Relaxed structures from a DFT study of the gas-phase insertion Pt(CH3)2(cod) + SiCl2 → Pt(SiCl2CH3)(CH3)(cod); cod: 1,5-cyclooctadiene

They can include metastable forms and fragments. Learned potentials proposed many of the starting structures.

A free molecule (10 C, 2 Cl, 18 H, 1 Pt and 1 Si atoms, singlet), relaxed in ωB97X-D3(BJ):
32
pbc="F F F"
Pt 0.434 0.09 -0.367
C 2.473 0.312 -0.655
H 2.754 0.964 -1.497
H 2.941 -0.671 -0.837
H 2.933 0.737 0.253
C 1.648 -0.948 -3.612
H 1.428 -0.887 -4.688
H 2.655 -0.546 -3.43
H 1.631 -2.007 -3.309
Si 0.37 -0.001 -2.651
Cl -1.448 -0.767 -3.363
Cl 0.403 1.95 -3.383
C -1.692 0.639 -0.152
H -2.016 0.927 -1.158
C -1.593 -0.722 0.108
H -1.813 -1.388 -0.731
C -1.625 -1.363 1.489
H -2.269 -0.773 2.156
H -2.113 -2.345 1.4
C -0.234 -1.572 2.117
H -0.333 -1.764 3.201
H 0.218 -2.48 1.688
C 0.74 -0.44 1.887
H 1.798 -0.723 1.878
C 0.449 0.899 1.859
H 1.296 1.59 1.793
C -0.905 1.52 2.136
H -0.743 2.49 2.631
H -1.454 0.903 2.86
C -1.746 1.756 0.867
H -2.797 1.953 1.145
H -1.388 2.667 0.363

The reactants' complex (10 C, 2 Cl, 18 H, 1 Pt and 1 Si atoms, singlet), relaxed in ωB97X-D3(BJ):
32
pbc="F F F"
Pt -0.004 0.295 -0.896
C 1.318 0.368 -2.471
H 2.356 0.489 -2.118
H 1.102 1.167 -3.192
H 1.247 -0.603 -2.995
C -1.419 1.148 -2.117
H -1.834 0.317 -2.716
H -2.238 1.604 -1.54
H -1.026 1.901 -2.815
C -1.611 -0.653 0.416
H -2.463 -0.65 -0.271
C -1.275 0.542 1.01
H -1.887 1.415 0.774
C -0.323 0.72 2.169
H -0.867 0.529 3.112
H -0.034 1.779 2.19
C 0.951 -0.147 2.119
H 0.783 -1.115 2.615
H 1.73 0.364 2.702
C 1.51 -0.4 0.729
H 2.412 0.158 0.469
C 1.179 -1.456 -0.09
H 1.868 -1.679 -0.911
C 0.13 -2.516 0.163
H 0.583 -3.352 0.726
H -0.16 -2.931 -0.815
C -1.13 -2.014 0.891
H -0.963 -1.981 1.976
H -1.939 -2.743 0.732
Cl -0.873 3.769 0.215
Si 0.74 2.859 -0.84
Cl 2.136 2.814 0.78
